Relaxed point defects in KSr3Ta2Ir2O12 (Pn-3)

Each is one defect in a periodic cell, named by the atoms that it adds and removes. Nearby atoms may have rearranged, and its site needn't be the most stable one. Unless it was free, the lattice is the bulk crystal's, which may come from another functional.

One O vacancy (Ir8K4O47Sr12Ta8, net moment 3.1 μB), relaxed in r2SCAN:
79
Lattice="7.9486 7.9486 0 7.9486 0 7.9486 -15.8971 -15.8971 -15.8971" pbc="T T T"
K -13.906 -13.956 -13.933
Sr -9.917 -9.973 -13.923
O -7.889 -8.045 -13.929
O -9.906 -11.816 -12.07
O -11.766 -13.924 -12.009
O -7.768 -9.969 -11.89
Ir -7.942 -7.949 -11.921
O -5.936 -7.813 -11.774
O -8.027 -12.034 -9.956
K -9.94 -9.964 -9.965
O -3.888 -7.803 -9.956
Sr -9.932 -13.904 -9.948
Sr -5.993 -9.963 -9.944
O -4.003 -4.121 -9.933
Sr -5.948 -6.034 -9.833
O -5.938 -11.923 -8.09
O -5.977 -7.983 -8.074
O -4.018 -9.972 -8.007
O -7.909 -9.926 -7.972
Ir -7.942 -11.937 -7.942
Ir -3.967 -7.965 -7.949
O -3.921 -5.952 -7.89
O -0.051 -5.995 -7.921
Ta -3.978 -3.983 -7.933
Ta -0.001 -0.012 -7.947
O -1.964 -7.956 -7.824
O -2.01 -4.003 -7.828
O -4.08 -11.799 -5.966
Sr -5.959 -9.894 -6.031
Sr -2.006 -6.047 -6.009
O 0.065 -0.107 -5.985
O -4.035 -8.111 -5.937
O 0.135 -3.892 -5.911
K 1.986 1.983 -5.944
O -2.014 -8.105 -4.107
O -3.732 -5.999 -4.06
O -1.982 -3.786 -4.076
O -0.101 -5.911 -4.015
Ta -0.152 -3.962 -3.994
Ir 3.86 -3.984 -3.973
Ir 0.021 -0.026 -3.975
Ta 3.972 -0.003 -3.972
O 0.34 -2.071 -3.931
O 3.694 -1.995 -3.885
O 2.023 0.169 -3.842
O 0.123 -4.067 -2.063
O -0.061 -7.865 -1.964
O 4.045 0.118 -2.006
O 4.034 3.807 -1.959
Sr 1.982 -1.933 -1.92
Sr 5.938 1.925 -1.917
O 2.018 -3.968 -0.073
O 3.941 -2.018 -0.079
O 1.971 -0.015 -0.113
Ir 0.024 -3.986 -0.013
O 0.062 -1.977 -0.022
Ir 3.974 -0.007 0.005
O 7.921 1.954 0.011
Ta 3.974 3.962 -0.007
Ta 7.95 7.938 0.003
O 5.982 0.016 0.119
O 4.03 1.998 0.091
O 5.945 3.945 0.099
Sr 5.914 -1.941 1.884
O 3.923 -3.834 1.966
O 3.904 -0.15 2.012
Sr 5.973 2.002 2.007
O 7.983 4.048 1.999
Sr 9.92 5.938 1.999
O 5.937 -0.166 3.839
O 7.73 1.98 3.941
Ta 7.936 3.953 3.974
Ir 11.898 3.964 3.98
Ta 11.921 7.928 3.98
O 9.903 3.818 4.098
O 11.685 5.979 4.07
O 7.904 0.069 5.984
Sr 9.918 1.99 5.99
K 13.895 5.983 5.992
